Relaxed structures from a DFT study of these cases:
- phenol adsorbed on methylated amorphous SiO2 (a model of SiOCH), with 2.8 Si-CH3 and 1.4 OH per nm²
- the reaction phenol → OPh* + H* (by O-H scission, opening one of the surface's Si-O bonds) on methylated amorphous SiO2 (a model of SiOCH), with 2.8 Si-CH3 and 1.4 OH per nm²
- the reaction OH* + phenol → OPh* + H2O on methylated amorphous SiO2 (a model of SiOCH), with 2.8 Si-CH3 and 1.4 OH per nm²

They can include metastable forms and reference structures, such as a clean host or a free molecule. Learned potentials proposed many of the starting structures, and made any amorphous part.

A slab (C10H26O57Si29), relaxed in r2SCAN+rVV10 with the first 34 atoms held:
122
Lattice="12.0481 0 0 -0.1842 12.0409 0 0 0 32.5" pbc="T T F"
H 6.495 8.504 6
H 1.397 2.37 6.221
H 5.891 4.253 6.189
H 11.44 11.547 6.236
O 0.269 11.59 6.618
O 0.771 2.226 6.933
O 8.161 3.645 7.092
H 10.634 4.226 7.212
Si 6.606 3.958 7.436
Si 6.571 8.685 7.449
Si 0.771 0.764 7.654
O 7.192 10.182 7.744
H 2.94 4.14 7.884
Si 9.444 3.98 8.027
O 5.941 2.668 8.148
O 7.549 7.546 8.092
O 5.076 8.57 8.086
O 2.237 0.405 8.21
O 6.488 5.182 8.481
O 9.145 0.083 8.704
O 11.695 0.874 8.784
O 9.067 5.368 8.81
O 3.884 10.753 8.875
O 9.703 2.679 8.951
Si 7.654 6.183 8.968
Si 7.948 10.878 9
Si 3.326 0.06 9.346
Si 10.2 1.178 9.301
Si 4.285 9.267 9.312
O 8.806 9.659 9.647
O 2.968 8.441 9.835
O 6.863 11.426 10.101
O 5.329 9.28 10.562
O 2.308 11.819 10.685
Si 3.015 4.297 9.329
O 3.012 5.891 9.476
O 4.471 1.164 9.664
Si 5.367 2.514 9.671
O 4.38 3.742 9.992
O 1.797 3.59 10.136
O 7.3 6.462 10.517
Si 2.842 7.026 10.583
O 6.531 2.624 10.815
O 10.323 1.088 10.903
Si 9.19 9.477 11.217
O 1.397 6.8 11.283
O 11.715 3.269 11.526
O 10.665 10.025 11.494
O 4.123 7.039 11.594
Si 1.283 3.325 11.65
O 9.004 7.964 11.722
Si 7.089 11.471 11.715
Si 10.46 2.336 11.927
O 9.034 3.158 11.868
Si 4.959 8.409 11.918
Si 7.575 2.412 12.045
Si 7.659 7.09 11.958
Si 1.981 0.297 12.115
O 7.935 0.847 12.064
O 8.161 10.346 12.098
O 1.946 1.93 12.203
O 0.301 11.827 12.321
O 6.394 7.969 12.521
O 1.688 4.581 12.619
Si 1.155 6.127 12.749
O 5.853 11.28 12.741
O 3.958 9.279 12.844
Si 11.413 10.61 12.799
O 7.971 5.967 13.05
O 0.264 9.366 13.301
O 2.706 11.655 13.292
O 10.769 1.826 13.411
O 11.699 6.124 13.352
O 7.067 2.761 13.543
H 9.211 3.903 13.741
O 1.931 7.183 13.729
O 10.403 11.265 13.896
Si 3.345 10.285 13.955
H 3.429 2.587 14.103
Si 1.127 8.478 14.351
Si 5.962 11.261 14.408
Si 10.333 0.729 14.527
O 9.15 4.281 14.627
Si 8.497 5.78 14.586
H 4.284 4.822 14.68
H 7.051 9.121 14.697
H 8.266 10.393 14.729
H 2.402 0.7 14.919
O 6.228 0.738 14.929
O 8.783 1.033 14.852
Si 7.381 1.88 14.926
Si 11.3 6.47 14.937
O 9.714 6.817 14.934
O 2.259 9.506 14.876
O 4.516 10.739 14.938
C 7.259 10.133 15.047
C 3.27 2.989 15.096
C 3.757 4.245 15.433
O 0.065 7.841 15.385
H 6.272 5.448 15.562
O 2.006 1.035 15.739
H 6.829 7.117 15.734
H 11.37 4.159 15.78
C 7.138 6.071 15.782
H 0.103 0.895 15.851
O 11.18 0.925 15.878
C 2.552 2.259 16.038
H 0.865 5.005 16.001
C 11.826 5.111 16.049
H 7.223 10.136 16.139
C 7.215 2.781 16.51
H 6.282 3.345 16.552
H 8.053 3.439 16.718
C 3.558 4.762 16.708
H 7.454 5.867 16.806
H 3.939 5.743 16.967
H 11.571 5.339 17.086
H 7.169 2.019 17.293
C 2.344 2.763 17.317
C 2.857 4.01 17.647
H 1.785 2.174 18.033
H 2.696 4.403 18.643

A slab (C10H26O57Si29), relaxed in r2SCAN+rVV10 with the first 34 atoms held:
122
Lattice="12.0481 0 0 -0.1842 12.0409 0 0 0 32.5" pbc="T T F"
H 6.495 8.504 6
H 1.397 2.37 6.221
H 5.891 4.253 6.189
H 11.44 11.547 6.236
O 0.269 11.59 6.618
O 0.771 2.226 6.933
O 8.161 3.645 7.092
H 10.634 4.226 7.212
Si 6.606 3.958 7.436
Si 6.571 8.685 7.449
Si 0.771 0.764 7.654
O 7.192 10.182 7.744
H 2.94 4.14 7.884
Si 9.444 3.98 8.027
O 5.941 2.668 8.148
O 7.549 7.546 8.092
O 5.076 8.57 8.086
O 2.237 0.405 8.21
O 6.488 5.182 8.481
O 9.145 0.083 8.704
O 11.695 0.874 8.784
O 9.067 5.368 8.81
O 3.884 10.753 8.875
O 9.703 2.679 8.951
Si 7.654 6.183 8.968
Si 7.948 10.878 9
Si 3.326 0.06 9.346
Si 10.2 1.178 9.301
Si 4.285 9.267 9.312
O 8.806 9.659 9.647
O 2.968 8.441 9.835
O 6.863 11.426 10.101
O 5.329 9.28 10.562
O 2.308 11.819 10.685
Si 3.014 4.297 9.33
O 3.012 5.891 9.475
O 4.471 1.164 9.664
Si 5.368 2.514 9.671
O 4.381 3.742 9.993
O 1.796 3.589 10.135
O 7.299 6.463 10.517
Si 2.843 7.025 10.582
O 6.531 2.624 10.815
O 10.323 1.089 10.903
Si 9.189 9.477 11.217
O 1.398 6.8 11.283
O 11.714 3.269 11.525
O 10.665 10.024 11.494
O 4.123 7.038 11.593
Si 1.282 3.324 11.65
O 9.005 7.964 11.723
Si 7.088 11.471 11.715
Si 10.461 2.335 11.928
O 9.034 3.157 11.874
Si 4.959 8.407 11.917
Si 7.573 2.412 12.046
Si 7.659 7.089 11.958
Si 1.98 0.296 12.116
O 7.935 0.848 12.064
O 8.161 10.346 12.098
O 1.945 1.929 12.202
O 0.301 11.825 12.32
O 6.394 7.968 12.521
O 1.687 4.58 12.619
Si 1.155 6.127 12.748
O 5.853 11.281 12.741
O 3.958 9.277 12.844
Si 11.413 10.608 12.799
O 7.97 5.966 13.049
O 11.698 6.126 13.35
O 0.264 9.365 13.302
O 2.704 11.654 13.293
O 10.775 1.823 13.411
O 7.062 2.759 13.544
H 9.21 3.901 13.736
O 1.931 7.181 13.73
O 10.403 11.263 13.896
Si 3.346 10.284 13.954
H 3.467 2.504 14.09
Si 1.127 8.477 14.351
Si 5.962 11.26 14.409
Si 10.333 0.728 14.526
O 9.151 4.279 14.623
H 4.347 4.741 14.616
Si 8.497 5.777 14.584
H 7.057 9.121 14.705
H 8.267 10.398 14.719
O 8.783 1.033 14.846
H 2.388 0.667 14.93
O 6.228 0.736 14.932
Si 7.38 1.879 14.926
Si 11.299 6.471 14.934
O 9.712 6.816 14.934
O 2.26 9.504 14.876
O 4.517 10.739 14.938
C 7.264 10.136 15.047
C 3.302 2.935 15.07
C 3.803 4.193 15.378
O 0.064 7.84 15.385
H 6.288 5.409 15.579
O 2 1.019 15.746
H 6.795 7.098 15.703
H 11.382 4.156 15.766
C 7.135 6.063 15.779
H 0.098 0.889 15.857
O 11.175 0.92 15.88
C 2.562 2.242 16.021
H 0.868 5.014 16.002
C 11.828 5.11 16.043
H 7.237 10.148 16.139
C 7.221 2.773 16.515
H 6.281 3.323 16.571
C 3.597 4.747 16.637
H 8.053 3.441 16.719
H 7.46 5.896 16.807
H 3.988 5.729 16.873
H 11.565 5.329 17.08
H 7.194 2.005 17.293
C 2.349 2.782 17.284
C 2.877 4.029 17.587
H 1.773 2.22 18.01
H 2.709 4.451 18.571

A slab (C10H26O57Si29), relaxed in r2SCAN+rVV10 with the first 34 atoms held:
122
Lattice="12.0481 0 0 -0.1842 12.0409 0 0 0 32.5" pbc="T T F"
H 6.495 8.504 6
H 1.397 2.37 6.221
H 5.891 4.253 6.189
H 11.44 11.547 6.236
O 0.269 11.59 6.618
O 0.771 2.226 6.933
O 8.161 3.645 7.092
H 10.634 4.226 7.212
Si 6.606 3.958 7.436
Si 6.571 8.685 7.449
Si 0.771 0.764 7.654
O 7.192 10.182 7.744
H 2.94 4.14 7.884
Si 9.444 3.98 8.027
O 5.941 2.668 8.148
O 7.549 7.546 8.092
O 5.076 8.57 8.086
O 2.237 0.405 8.21
O 6.488 5.182 8.481
O 9.145 0.083 8.704
O 11.695 0.874 8.784
O 9.067 5.368 8.81
O 3.884 10.753 8.875
O 9.703 2.679 8.951
Si 7.654 6.183 8.968
Si 7.948 10.878 9
Si 3.326 0.06 9.346
Si 10.2 1.178 9.301
Si 4.285 9.267 9.312
O 8.806 9.659 9.647
O 2.968 8.441 9.835
O 6.863 11.426 10.101
O 5.329 9.28 10.562
O 2.308 11.819 10.685
Si 3.019 4.297 9.326
O 3.026 5.894 9.474
O 4.473 1.162 9.662
Si 5.369 2.512 9.672
O 4.389 3.747 9.968
O 1.799 3.606 10.139
O 7.305 6.455 10.522
Si 2.832 7.025 10.574
O 6.532 2.609 10.817
O 10.318 1.086 10.903
Si 9.198 9.476 11.213
O 1.384 6.803 11.263
O 11.71 3.267 11.511
O 10.676 10.021 11.478
Si 1.28 3.325 11.649
O 4.116 7.036 11.602
O 9.009 7.963 11.722
Si 7.095 11.47 11.715
Si 10.454 2.343 11.916
O 9.028 3.163 11.856
Si 4.961 8.418 11.92
Si 7.573 2.41 12.048
Si 7.668 7.086 11.961
Si 1.993 0.304 12.125
O 7.941 0.843 12.073
O 8.169 10.344 12.095
O 1.943 1.936 12.194
O 0.306 11.834 12.322
O 6.389 7.953 12.518
O 1.639 4.594 12.62
H 4.592 5.342 12.62
Si 1.126 6.14 12.732
O 5.865 11.266 12.745
Si 11.425 10.612 12.781
O 4.655 4.403 12.851
O 3.97 9.264 12.865
O 7.975 5.981 13.073
O 11.674 6.158 13.344
O 0.264 9.368 13.296
O 2.732 11.637 13.259
O 10.755 1.835 13.406
O 7.109 2.742 13.564
O 1.916 7.197 13.7
H 4.239 2.074 13.812
H 9.187 3.906 13.751
O 10.388 11.247 13.869
Si 3.35 10.302 13.956
C 4.222 4.189 14.119
Si 1.133 8.493 14.344
Si 5.982 11.226 14.411
Si 10.349 0.704 14.492
C 4.033 2.868 14.516
O 9.178 4.301 14.633
Si 8.511 5.795 14.605
H 4.107 6.254 14.702
H 7.071 9.074 14.664
H 8.281 10.349 14.73
O 8.827 1.041 14.898
Si 7.406 1.863 14.94
Si 11.305 6.497 14.933
O 2.27 9.506 14.876
O 4.531 10.732 14.944
O 6.288 0.691 14.953
C 3.966 5.226 15.015
O 9.722 6.84 14.952
C 7.272 10.08 15.034
O 0.083 7.852 15.392
H 11.348 4.19 15.737
H 6.317 5.462 15.669
O 11.344 0.763 15.768
C 3.592 2.585 15.8
C 7.193 6.082 15.843
H 6.883 7.128 15.808
H 0.867 4.989 15.977
C 11.831 5.12 16.033
H 3.461 1.551 16.095
H 7.227 10.062 16.126
H 11.391 1.58 16.267
C 3.526 4.933 16.301
C 7.226 2.782 16.514
H 6.303 3.363 16.527
H 8.068 3.434 16.726
C 3.336 3.615 16.702
H 7.562 5.885 16.852
H 3.335 5.747 16.992
H 11.576 5.339 17.072
H 7.15 2.035 17.309
H 2.997 3.394 17.707

A slab (C10H26O57Si29), relaxed in r2SCAN+rVV10 with the first 34 atoms held:
122
Lattice="12.0481 0 0 -0.1842 12.0409 0 0 0 32.5" pbc="T T F"
H 6.495 8.504 6
H 1.397 2.37 6.221
H 5.891 4.253 6.189
H 11.44 11.547 6.236
O 0.269 11.59 6.618
O 0.771 2.226 6.933
O 8.161 3.645 7.092
H 10.634 4.226 7.212
Si 6.606 3.958 7.436
Si 6.571 8.685 7.449
Si 0.771 0.764 7.654
O 7.192 10.182 7.744
H 2.94 4.14 7.884
Si 9.444 3.98 8.027
O 5.941 2.668 8.148
O 7.549 7.546 8.092
O 5.076 8.57 8.086
O 2.237 0.405 8.21
O 6.488 5.182 8.481
O 9.145 0.083 8.704
O 11.695 0.874 8.784
O 9.067 5.368 8.81
O 3.884 10.753 8.875
O 9.703 2.679 8.951
Si 7.654 6.183 8.968
Si 7.948 10.878 9
Si 3.326 0.06 9.346
Si 10.2 1.178 9.301
Si 4.285 9.267 9.312
O 8.806 9.659 9.647
O 2.968 8.441 9.835
O 6.863 11.426 10.101
O 5.329 9.28 10.562
O 2.308 11.819 10.685
Si 3.014 4.3 9.331
O 3.007 5.895 9.474
O 4.474 1.164 9.664
Si 5.369 2.516 9.672
O 4.381 3.745 9.99
O 1.797 3.605 10.151
O 7.302 6.47 10.513
Si 2.849 7.026 10.586
O 6.537 2.64 10.814
O 10.328 1.082 10.903
Si 9.205 9.484 11.212
O 1.413 6.792 11.31
O 10.688 10.022 11.474
O 11.727 3.254 11.553
O 4.137 7.035 11.586
Si 1.297 3.315 11.665
O 9.021 7.97 11.718
Si 7.092 11.468 11.717
Si 10.473 2.316 11.941
O 9.05 3.147 11.886
Si 7.675 7.095 11.948
Si 4.973 8.403 11.92
O 7.93 0.85 12.048
Si 7.58 2.415 12.042
Si 2.01 0.294 12.13
O 8.181 10.356 12.097
O 1.971 1.929 12.208
O 0.323 11.83 12.331
O 6.413 7.97 12.518
O 1.689 4.567 12.655
Si 1.163 6.117 12.771
Si 11.452 10.593 12.776
O 5.869 11.274 12.758
O 3.986 9.244 12.883
O 7.996 5.959 13.022
O 2.755 11.615 13.241
O 0.314 9.344 13.254
O 10.783 1.783 13.421
O 11.708 6.121 13.383
O 7.08 2.755 13.547
H 9.227 3.901 13.712
O 1.944 7.159 13.766
O 10.436 11.209 13.891
Si 3.358 10.287 13.955
Si 1.143 8.476 14.344
Si 5.96 11.264 14.426
Si 10.325 0.666 14.51
O 9.207 4.295 14.595
Si 8.506 5.771 14.559
H 1.669 2.386 14.714
H 7.017 9.114 14.743
H 8.257 10.36 14.719
O 8.765 0.958 14.78
Si 7.401 1.851 14.91
O 9.694 6.833 14.939
O 2.267 9.505 14.891
O 6.218 0.743 14.953
Si 11.285 6.5 14.952
O 4.517 10.734 14.962
C 7.254 10.129 15.066
H 2.951 4.434 15.267
H 6.248 5.39 15.406
O 0.052 7.879 15.377
C 2.335 2.409 15.567
C 7.092 6.013 15.708
H 6.772 7.056 15.67
H 11.436 4.197 15.818
O 11.103 0.854 15.902
C 3.05 3.554 15.892
O 1.741 0.168 15.998
H 12.024 0.552 15.969
C 11.775 5.182 16.135
H 7.244 10.153 16.158
C 2.484 1.273 16.349
H 0.812 5.159 16.25
C 7.39 2.747 16.507
H 1.877 11.426 16.461
H 6.539 3.419 16.598
H 8.313 3.297 16.672
H 7.351 5.779 16.742
C 3.888 3.571 17.001
H 11.351 5.389 17.121
H 7.29 1.985 17.284
H 4.429 4.473 17.261
C 3.334 1.266 17.448
C 4.029 2.423 17.773
H 3.445 0.366 18.044
H 4.686 2.424 18.634

A slab (C10H26O57Si29), relaxed in r2SCAN+rVV10 with the first 34 atoms held:
122
Lattice="12.0481 0 0 -0.1842 12.0409 0 0 0 32.5" pbc="T T F"
H 6.495 8.504 6
H 1.397 2.37 6.221
H 5.891 4.253 6.189
H 11.44 11.547 6.236
O 0.269 11.59 6.618
O 0.771 2.226 6.933
O 8.161 3.645 7.092
H 10.634 4.226 7.212
Si 6.606 3.958 7.436
Si 6.571 8.685 7.449
Si 0.771 0.764 7.654
O 7.192 10.182 7.744
H 2.94 4.14 7.884
Si 9.444 3.98 8.027
O 5.941 2.668 8.148
O 7.549 7.546 8.092
O 5.076 8.57 8.086
O 2.237 0.405 8.21
O 6.488 5.182 8.481
O 9.145 0.083 8.704
O 11.695 0.874 8.784
O 9.067 5.368 8.81
O 3.884 10.753 8.875
O 9.703 2.679 8.951
Si 7.654 6.183 8.968
Si 7.948 10.878 9
Si 3.326 0.06 9.346
Si 10.2 1.178 9.301
Si 4.285 9.267 9.312
O 8.806 9.659 9.647
O 2.968 8.441 9.835
O 6.863 11.426 10.101
O 5.329 9.28 10.562
O 2.308 11.819 10.685
Si 3.012 4.293 9.328
O 3.006 5.887 9.461
O 4.471 1.166 9.661
Si 5.366 2.514 9.669
O 4.381 3.746 10.002
O 1.798 3.58 10.134
O 7.311 6.45 10.522
Si 2.849 7.022 10.57
O 6.53 2.625 10.815
O 10.328 1.093 10.904
Si 9.201 9.475 11.214
O 1.408 6.793 11.278
O 11.724 3.274 11.538
O 10.677 10.024 11.489
O 4.146 7.021 11.559
Si 1.295 3.313 11.654
O 9.018 7.961 11.717
Si 7.092 11.463 11.714
Si 10.466 2.342 11.925
O 9.036 3.158 11.866
Si 4.968 8.395 11.916
Si 7.579 2.408 12.038
Si 7.674 7.086 11.96
Si 1.999 0.286 12.133
O 7.936 0.843 12.066
O 8.173 10.345 12.095
O 1.954 1.922 12.201
O 0.315 11.816 12.344
O 6.409 7.966 12.511
O 1.717 4.576 12.61
Si 1.179 6.122 12.745
O 5.86 11.263 12.737
Si 11.419 10.601 12.802
O 3.971 9.242 12.86
H 4.59 4.955 13.12
O 7.985 5.97 13.061
O 0.238 9.348 13.329
O 2.746 11.62 13.257
O 10.763 1.832 13.414
O 11.724 6.099 13.354
O 7.057 2.763 13.531
H 4.105 2.765 13.658
H 9.203 3.9 13.75
O 1.941 7.188 13.718
O 10.376 11.254 13.878
O 4.485 5.395 13.971
Si 3.356 10.275 13.952
Si 1.137 8.471 14.358
Si 5.97 11.238 14.404
Si 10.318 0.71 14.496
C 3.862 3.158 14.639
O 9.145 4.274 14.639
Si 8.51 5.785 14.597
H 7.08 9.107 14.677
H 8.282 10.389 14.735
O 6.242 0.717 14.918
O 8.787 1.069 14.858
Si 7.362 1.885 14.916
C 4.024 4.516 14.901
Si 11.327 6.452 14.934
O 9.745 6.806 14.931
O 2.265 9.502 14.877
O 4.531 10.715 14.943
C 7.275 10.118 15.041
H 3.283 1.257 15.426
O 0.099 7.807 15.404
C 3.397 2.313 15.638
H 11.4 4.129 15.674
H 6.332 5.448 15.676
H 6.848 7.13 15.737
O 11.274 0.77 15.8
C 7.191 6.097 15.827
H 0.87 4.972 16.044
C 11.829 5.064 16.032
H 7.228 10.106 16.132
C 3.727 5.026 16.165
H 11.315 1.589 16.296
H 3.856 6.087 16.346
C 7.163 2.786 16.498
H 6.209 3.316 16.529
H 7.971 3.478 16.713
H 7.564 5.959 16.844
C 3.104 2.811 16.903
H 11.498 5.234 17.059
C 3.276 4.168 17.16
H 7.133 2.024 17.282
H 2.754 2.145 17.682
H 3.052 4.568 18.142

A slab (C10H26O57Si29), relaxed in r2SCAN+rVV10 with the first 34 atoms held:
122
Lattice="12.0481 0 0 -0.1842 12.0409 0 0 0 32.5" pbc="T T F"
H 6.495 8.504 6
H 1.397 2.37 6.221
H 5.891 4.253 6.189
H 11.44 11.547 6.236
O 0.269 11.59 6.618
O 0.771 2.226 6.933
O 8.161 3.645 7.092
H 10.634 4.226 7.212
Si 6.606 3.958 7.436
Si 6.571 8.685 7.449
Si 0.771 0.764 7.654
O 7.192 10.182 7.744
H 2.94 4.14 7.884
Si 9.444 3.98 8.027
O 5.941 2.668 8.148
O 7.549 7.546 8.092
O 5.076 8.57 8.086
O 2.237 0.405 8.21
O 6.488 5.182 8.481
O 9.145 0.083 8.704
O 11.695 0.874 8.784
O 9.067 5.368 8.81
O 3.884 10.753 8.875
O 9.703 2.679 8.951
Si 7.654 6.183 8.968
Si 7.948 10.878 9
Si 3.326 0.06 9.346
Si 10.2 1.178 9.301
Si 4.285 9.267 9.312
O 8.806 9.659 9.647
O 2.968 8.441 9.835
O 6.863 11.426 10.101
O 5.329 9.28 10.562
O 2.308 11.819 10.685
Si 3.016 4.298 9.329
O 3.009 5.892 9.476
O 4.472 1.164 9.662
Si 5.367 2.514 9.671
O 4.383 3.744 9.992
O 1.798 3.59 10.136
O 7.306 6.462 10.517
Si 2.846 7.026 10.584
O 6.533 2.624 10.815
O 10.326 1.089 10.903
Si 9.199 9.483 11.215
O 1.402 6.797 11.292
O 11.721 3.27 11.529
O 10.673 10.035 11.492
O 4.13 7.036 11.589
Si 1.291 3.318 11.651
O 9.019 7.968 11.718
Si 7.09 11.468 11.716
Si 10.465 2.337 11.924
O 9.037 3.156 11.871
Si 4.967 8.405 11.921
Si 7.576 2.41 12.043
Si 7.675 7.091 11.953
Si 2.002 0.289 12.129
O 7.937 0.846 12.064
O 8.168 10.347 12.098
O 1.956 1.927 12.201
O 0.317 11.824 12.342
O 6.406 7.962 12.517
O 1.697 4.574 12.625
O 5.86 11.274 12.745
Si 1.162 6.121 12.756
Si 11.424 10.608 12.801
O 3.979 9.254 12.874
O 8.005 5.967 13.038
O 0.255 9.35 13.307
O 2.746 11.627 13.254
O 10.773 1.825 13.409
O 11.71 6.11 13.372
O 7.07 2.756 13.544
H 9.215 3.886 13.739
O 1.938 7.175 13.738
O 10.406 11.26 13.897
Si 3.353 10.29 13.96
H 2.974 2.375 14.294
Si 1.134 8.475 14.354
Si 5.965 11.251 14.412
Si 10.334 0.725 14.517
O 9.167 4.272 14.623
H 3.922 4.646 14.568
Si 8.511 5.769 14.577
H 7.076 9.118 14.686
H 8.277 10.401 14.732
O 6.235 0.728 14.938
O 8.788 1.03 14.854
Si 7.382 1.872 14.923
O 2.259 9.508 14.881
Si 11.313 6.462 14.955
O 9.723 6.8 14.962
C 7.273 10.129 15.045
O 4.529 10.722 14.955
C 3.026 2.837 15.27
C 3.563 4.106 15.438
O 0.078 7.834 15.399
H 6.265 5.402 15.461
C 7.105 6.044 15.727
H 6.776 7.083 15.655
H 0.106 0.926 15.826
H 11.4 4.15 15.792
O 11.185 0.926 15.87
H 0.876 5.015 16.073
C 11.835 5.107 16.081
H 7.233 10.122 16.137
O 1.981 0.909 16.16
C 2.55 2.149 16.378
C 7.216 2.775 16.509
H 6.271 3.318 16.559
H 8.041 3.452 16.709
C 3.639 4.682 16.703
H 4.054 5.675 16.827
H 7.373 5.849 16.767
H 1.956 0.426 16.994
H 11.534 5.327 17.108
H 7.195 2.011 17.291
C 2.624 2.706 17.649
C 3.175 3.973 17.805
H 2.241 2.162 18.506
H 3.228 4.41 18.795

A slab (C4H20O56Si29), relaxed in r2SCAN+rVV10 with the first 34 atoms held:
109
Lattice="12.0481 0 0 -0.1842 12.0409 0 0 0 32.5" pbc="T T F"
H 6.495 8.504 6
H 1.397 2.37 6.221
H 5.891 4.253 6.189
H 11.44 11.547 6.236
O 0.269 11.59 6.618
O 0.771 2.226 6.933
O 8.161 3.645 7.092
H 10.634 4.226 7.212
Si 6.606 3.958 7.436
Si 6.571 8.685 7.449
Si 0.771 0.764 7.654
O 7.192 10.182 7.744
H 2.94 4.14 7.884
Si 9.444 3.98 8.027
O 5.941 2.668 8.148
O 7.549 7.546 8.092
O 5.076 8.57 8.086
O 2.237 0.405 8.21
O 6.488 5.182 8.481
O 9.145 0.083 8.704
O 11.695 0.874 8.784
O 9.067 5.368 8.81
O 3.884 10.753 8.875
O 9.703 2.679 8.951
Si 7.654 6.183 8.968
Si 7.948 10.878 9
Si 3.326 0.06 9.346
Si 10.2 1.178 9.301
Si 4.285 9.267 9.312
O 8.806 9.659 9.647
O 2.968 8.441 9.835
O 6.863 11.426 10.101
O 5.329 9.28 10.562
O 2.308 11.819 10.685
Si 3.015 4.297 9.331
O 3.011 5.892 9.469
O 4.473 1.163 9.661
Si 5.366 2.514 9.669
O 4.384 3.745 9.991
O 1.802 3.597 10.151
O 7.307 6.462 10.516
Si 2.849 7.024 10.58
O 6.537 2.623 10.808
O 10.324 1.088 10.904
Si 9.204 9.48 11.212
O 1.407 6.793 11.289
O 11.727 3.261 11.543
O 10.683 10.025 11.477
O 4.135 7.032 11.583
Si 1.299 3.315 11.667
O 9.02 7.967 11.72
Si 7.093 11.466 11.714
Si 10.466 2.334 11.927
O 9.039 3.156 11.871
Si 4.968 8.401 11.919
Si 7.577 2.411 12.036
Si 7.675 7.091 11.951
Si 2.006 0.293 12.134
O 7.934 0.845 12.069
O 8.178 10.351 12.096
O 1.966 1.928 12.215
O 0.315 11.831 12.335
O 6.408 7.963 12.517
O 1.684 4.575 12.644
O 5.863 11.264 12.741
Si 1.156 6.123 12.752
Si 11.434 10.603 12.783
O 3.976 9.248 12.869
O 8.004 5.963 13.035
O 0.269 9.352 13.291
O 2.739 11.616 13.259
O 10.757 1.819 13.417
O 11.695 6.125 13.354
O 7.068 2.761 13.536
H 9.208 3.884 13.745
O 1.927 7.17 13.743
O 10.392 11.237 13.872
Si 3.354 10.28 13.959
Si 1.134 8.479 14.351
Si 5.965 11.242 14.407
Si 10.319 0.688 14.492
O 9.159 4.272 14.63
Si 8.498 5.77 14.576
H 7.082 9.116 14.676
H 8.282 10.397 14.746
O 6.231 0.723 14.925
O 8.785 1.036 14.856
Si 7.372 1.869 14.906
Si 11.301 6.482 14.934
O 2.266 9.497 14.881
O 4.533 10.712 14.949
O 9.71 6.8 14.963
C 7.274 10.124 15.046
H 6.225 5.467 15.433
O 0.063 7.848 15.387
C 7.096 6.055 15.725
H 6.817 7.111 15.69
O 11.261 0.748 15.806
H 11.383 4.177 15.751
H 0.877 5.016 16.011
C 11.838 5.12 16.05
H 7.222 10.106 16.137
H 11.209 1.527 16.363
C 7.204 2.776 16.491
H 6.281 3.354 16.522
H 8.043 3.432 16.703
H 7.351 5.816 16.758
H 11.563 5.337 17.084
H 7.14 2.019 17.277

A slab (C10H26O57Si29), relaxed in r2SCAN+rVV10 with the first 34 atoms held:
122
Lattice="12.0481 0 0 -0.1842 12.0409 0 0 0 32.5" pbc="T T F"
H 6.495 8.504 6
H 1.397 2.37 6.221
H 5.891 4.253 6.189
H 11.44 11.547 6.236
O 0.269 11.59 6.618
O 0.771 2.226 6.933
O 8.161 3.645 7.092
H 10.634 4.226 7.212
Si 6.606 3.958 7.436
Si 6.571 8.685 7.449
Si 0.771 0.764 7.654
O 7.192 10.182 7.744
H 2.94 4.14 7.884
Si 9.444 3.98 8.027
O 5.941 2.668 8.148
O 7.549 7.546 8.092
O 5.076 8.57 8.086
O 2.237 0.405 8.21
O 6.488 5.182 8.481
O 9.145 0.083 8.704
O 11.695 0.874 8.784
O 9.067 5.368 8.81
O 3.884 10.753 8.875
O 9.703 2.679 8.951
Si 7.654 6.183 8.968
Si 7.948 10.878 9
Si 3.326 0.06 9.346
Si 10.2 1.178 9.301
Si 4.285 9.267 9.312
O 8.806 9.659 9.647
O 2.968 8.441 9.835
O 6.863 11.426 10.101
O 5.329 9.28 10.562
O 2.308 11.819 10.685
Si 2.976 4.304 9.302
O 2.96 5.897 9.461
O 4.453 1.17 9.643
Si 5.312 2.533 9.639
O 1.742 3.517 9.995
O 4.333 3.759 9.978
O 7.322 6.453 10.523
Si 2.952 7.014 10.602
O 6.468 2.641 10.753
O 10.303 1.155 10.925
Si 9.169 9.515 11.25
O 11.679 3.333 11.396
Si 1.249 3.221 11.506
O 1.666 6.686 11.521
O 4.297 7.021 11.508
O 8.921 3.285 11.615
O 9.033 7.982 11.694
Si 7.067 11.548 11.712
Si 10.352 2.525 11.817
O 10.619 10.027 11.76
Si 5.034 8.413 11.932
Si 7.516 2.523 11.959
Si 7.708 7.084 11.954
Si 1.94 0.243 12.11
O 7.874 0.947 12.089
O 1.867 1.856 12.1
O 8.111 10.388 12.089
H 0.353 8.531 12.171
O 0.244 11.841 12.397
O 1.832 4.316 12.525
O 6.476 7.991 12.535
O 5.81 11.356 12.706
O 1.057 8.762 12.783
Si 1.557 5.855 12.906
O 4.033 9.21 12.918
O 8.08 5.977 13.047
Si 11.098 10.969 13.007
O 2.744 11.628 13.197
O 10.505 2.339 13.423
O 6.972 2.995 13.405
O 0.093 5.943 13.573
O 9.911 11.875 13.611
O 2.709 6.362 13.944
Si 3.353 10.304 13.917
H 9.631 3.925 14.234
Si 0.757 9.091 14.345
O 11.594 10.159 14.318
Si 5.891 11.443 14.37
Si 10.038 1.191 14.48
H 2.738 3.765 14.602
Si 8.648 5.923 14.576
O 9.975 6.874 14.697
H 7.157 9.43 14.703
O 6.054 0.959 14.789
Si 7.089 2.21 14.849
O 2.188 9.652 14.837
H 8.261 10.794 14.794
O 9.106 4.391 14.899
O 4.507 10.798 14.919
O 8.568 1.523 15.023
Si 11.532 6.511 14.989
C 7.268 10.452 15.07
C 3.008 5.824 15.172
O 0.305 7.883 15.302
C 2.974 4.449 15.406
H 6.389 6.084 15.546
O 11.093 1.119 15.703
H 7.304 7.579 15.737
C 7.375 6.491 15.774
H 3.362 7.768 15.989
H 5.83 3.907 16.093
H 11.573 4.317 16.092
C 3.348 6.705 16.194
H 7.182 10.44 16.159
C 6.64 3.213 16.314
C 11.752 5.349 16.398
H 10.843 1.512 16.539
H 7.489 3.773 16.698
C 3.239 3.971 16.684
H 0.714 5.421 16.803
H 7.633 6.214 16.798
H 3.204 2.902 16.862
H 6.281 2.535 17.091
H 11.045 5.59 17.195
C 3.623 6.209 17.461
C 3.559 4.843 17.717
H 3.879 6.9 18.256
H 3.766 4.462 18.709
